Relaxed surfaces of ScPd6Ga (Cmmm)

Miller indices refer to the conventional cell with roughly a = 7.9 Å, b = 8.0 Å, c = 4.0 Å. A slab's termination, or an adsorbate's site, needn't be the most stable one. Unless it was free, the lattice is the bulk crystal's, which may come from another functional.

A (221) slab (4 Ga, 24 Pd and 4 Sc atoms), relaxed in r2SCAN:
32
Lattice="5.5623 0 0 0.2546 9.632 0 0 0 21.898" pbc="T T F"
Pd 0.125 1.583 7.535
Pd 4.566 4.074 7.462
Pd 4.428 8.863 7.521
Pd 3.039 6.348 7.618
Sc 0.294 6.387 7.624
Pd 1.673 8.766 7.583
Ga 2.773 1.429 7.731
Pd 1.829 3.849 7.733
Pd 4.084 2.484 9.658
Pd 0.171 4.794 9.803
Ga 2.984 4.833 9.778
Pd 4.464 7.235 9.759
Sc 0.268 9.617 9.757
Pd 1.327 2.295 9.917
Pd 1.691 7.148 9.925
Pd 3.051 9.579 9.898
Pd 4.235 0.919 11.981
Pd 2.766 3.266 12
Pd 4.126 5.698 11.973
Sc 5.549 3.228 12.141
Pd 1.353 5.611 12.139
Ga 2.833 8.012 12.12
Pd 5.646 8.052 12.096
Pd 1.478 0.729 12.24
Ga 2.789 1.785 14.167
Pd 3.988 8.996 14.165
Pd 4.144 4.079 14.315
Pd 2.778 6.497 14.28
Sc 5.523 6.459 14.274
Pd 5.438 1.631 14.363
Pd 1.389 3.982 14.377
Pd 1.251 8.771 14.436

A (221) slab with H added as an adsorbate (8 Ga, 1 H, 48 Pd and 8 Sc atoms), relaxed in r2SCAN with the first 32 atoms held:
65
Lattice="-5.3077 9.632 0 -11.1246 0 0 0 0 21.898" pbc="T T F"
Pd -12.121 4.074 6.212
Pd -6.559 4.074 6.212
Pd -11 1.583 6.285
Pd -5.438 1.583 6.285
Pd -15.014 8.766 6.333
Pd -9.451 8.766 6.333
Pd -12.259 8.863 6.271
Pd -6.697 8.863 6.271
Pd -13.648 6.348 6.368
Pd -8.086 6.348 6.368
Sc -10.831 6.387 6.374
Sc -5.269 6.387 6.374
Ga -8.351 1.429 6.481
Ga -2.789 1.429 6.481
Pd -9.296 3.849 6.483
Pd -3.734 3.849 6.483
Pd -7.041 2.484 8.408
Pd -1.478 2.484 8.408
Ga -13.703 4.833 8.528
Ga -8.141 4.833 8.528
Pd -12.223 7.235 8.509
Pd -6.661 7.235 8.509
Sc -16.419 9.617 8.507
Sc -10.857 9.617 8.507
Pd -10.954 4.794 8.553
Pd -5.392 4.794 8.553
Pd -13.636 9.579 8.648
Pd -8.074 9.579 8.648
Pd -9.798 2.295 8.667
Pd -4.235 2.295 8.667
Pd -14.996 7.148 8.675
Pd -9.434 7.148 8.675
Pd -6.887 0.915 10.73
Pd -1.314 0.924 10.741
Pd -12.55 5.689 10.729
Pd -6.995 5.69 10.72
Pd -8.361 3.259 10.756
Pd -2.785 3.268 10.751
Pd -11.033 8.048 10.848
Pd -5.481 8.047 10.844
Sc -11.132 3.229 10.93
Sc -5.571 3.229 10.892
Pd -9.76 5.606 10.885
Pd -4.199 5.608 10.884
Ga -13.841 8.007 10.86
Ga -8.278 8.019 10.86
Pd -9.649 0.72 10.988
Pd -4.08 0.732 10.989
Ga -8.346 1.785 12.913
Ga -2.755 1.787 12.906
Pd -12.706 8.996 12.91
Pd -7.131 9.004 12.912
Sc -11.154 6.446 13.02
Sc -5.594 6.447 13.025
Pd -13.905 6.493 13.019
Pd -8.336 6.507 13.014
Pd -5.693 1.63 13.114
Pd -4.172 3.982 13.11
Pd -12.549 4.071 13.139
Pd -6.985 4.079 13.055
Pd -11.224 1.643 13.183
Pd -9.722 3.996 13.191
Pd -15.441 8.765 13.175
Pd -9.872 8.771 13.184
H -11.163 3.336 14.048

A (221) slab with O added as an adsorbate (8 Ga, 1 O, 48 Pd and 8 Sc atoms), relaxed in r2SCAN with the first 32 atoms held:
65
Lattice="-5.3077 9.632 0 -11.1246 0 0 0 0 21.898" pbc="T T F"
Pd -12.121 4.074 6.212
Pd -6.559 4.074 6.212
Pd -11 1.583 6.285
Pd -5.438 1.583 6.285
Pd -15.014 8.766 6.333
Pd -9.451 8.766 6.333
Pd -12.259 8.863 6.271
Pd -6.697 8.863 6.271
Pd -13.648 6.348 6.368
Pd -8.086 6.348 6.368
Sc -10.831 6.387 6.374
Sc -5.269 6.387 6.374
Ga -8.351 1.429 6.481
Ga -2.789 1.429 6.481
Pd -9.296 3.849 6.483
Pd -3.734 3.849 6.483
Pd -7.041 2.484 8.408
Pd -1.478 2.484 8.408
Ga -13.703 4.833 8.528
Ga -8.141 4.833 8.528
Pd -12.223 7.235 8.509
Pd -6.661 7.235 8.509
Sc -16.419 9.617 8.507
Sc -10.857 9.617 8.507
Pd -10.954 4.794 8.553
Pd -5.392 4.794 8.553
Pd -13.636 9.579 8.648
Pd -8.074 9.579 8.648
Pd -9.798 2.295 8.667
Pd -4.235 2.295 8.667
Pd -14.996 7.148 8.675
Pd -9.434 7.148 8.675
Pd -6.885 0.908 10.73
Pd -1.326 0.909 10.725
Pd -12.562 5.677 10.703
Pd -6.983 5.682 10.722
Pd -2.815 3.248 10.778
Pd -8.336 3.256 10.769
Pd -11.044 8.034 10.845
Sc -11.141 3.225 10.885
Sc -5.573 3.223 10.916
Pd -9.762 5.594 10.864
Pd -4.202 5.597 10.882
Ga -13.839 8.023 10.865
Ga -8.262 7.994 10.86
Pd -5.458 8.046 10.853
Pd -9.651 0.743 10.968
Pd -4.081 0.702 10.973
Ga -8.343 1.77 12.916
Ga -2.782 1.775 12.922
Pd -12.673 9.002 12.925
Pd -7.141 8.992 12.908
Pd -12.529 4.081 13.048
Sc -11.156 6.434 13.023
Pd -13.874 6.519 12.988
Pd -8.38 6.475 13.002
Pd -11.274 1.626 13.116
Pd -5.653 1.599 13.108
Pd -9.762 3.973 13.101
Pd -7.054 3.993 13.121
Pd -4.103 3.93 13.186
Sc -5.601 6.462 13.197
Pd -15.386 8.828 13.171
Pd -9.862 8.754 13.172
O -5.579 4.933 14.303

A (221) slab with O added as an adsorbate (8 Ga, 1 O, 48 Pd and 8 Sc atoms), relaxed in r2SCAN with the first 32 atoms held:
65
Lattice="-5.3077 9.632 0 -11.1246 0 0 0 0 21.898" pbc="T T F"
Pd -12.121 4.074 6.212
Pd -6.559 4.074 6.212
Pd -11 1.583 6.285
Pd -5.438 1.583 6.285
Pd -15.014 8.766 6.333
Pd -9.451 8.766 6.333
Pd -12.259 8.863 6.271
Pd -6.697 8.863 6.271
Pd -13.648 6.348 6.368
Pd -8.086 6.348 6.368
Sc -10.831 6.387 6.374
Sc -5.269 6.387 6.374
Ga -8.351 1.429 6.481
Ga -2.789 1.429 6.481
Pd -9.296 3.849 6.483
Pd -3.734 3.849 6.483
Pd -7.041 2.484 8.408
Pd -1.478 2.484 8.408
Ga -13.703 4.833 8.528
Ga -8.141 4.833 8.528
Pd -12.223 7.235 8.509
Pd -6.661 7.235 8.509
Sc -16.419 9.617 8.507
Sc -10.857 9.617 8.507
Pd -10.954 4.794 8.553
Pd -5.392 4.794 8.553
Pd -13.636 9.579 8.648
Pd -8.074 9.579 8.648
Pd -9.798 2.295 8.667
Pd -4.235 2.295 8.667
Pd -14.996 7.148 8.675
Pd -9.434 7.148 8.675
Pd -6.889 0.909 10.72
Pd -1.329 0.911 10.719
Pd -8.352 3.257 10.748
Pd -12.567 5.726 10.742
Pd -6.998 5.694 10.721
Pd -2.814 3.253 10.765
Pd -11 8.045 10.849
Sc -11.143 3.228 10.875
Sc -5.576 3.229 10.898
Pd -9.773 5.59 10.88
Pd -4.205 5.591 10.877
Ga -13.872 8.014 10.877
Ga -8.269 8.005 10.858
Pd -5.452 8.046 10.859
Pd -9.66 0.744 10.965
Pd -4.083 0.721 10.984
Ga -8.341 1.734 12.913
Ga -2.783 1.773 12.932
Pd -12.649 8.969 12.899
Pd -7.151 9.006 12.899
Pd -7.01 4.024 13.046
Pd -12.508 4.077 13.038
Sc -11.159 6.451 13.042
Pd -8.394 6.48 13.025
Pd -11.282 1.63 13.104
Pd -5.683 1.61 13.088
Pd -9.736 3.953 13.115
Pd -13.872 6.523 13.066
Pd -4.135 3.895 13.214
Sc -5.681 6.507 13.153
Pd -9.856 8.775 13.201
Pd -15.374 8.869 13.171
O -4.318 5.724 14.217
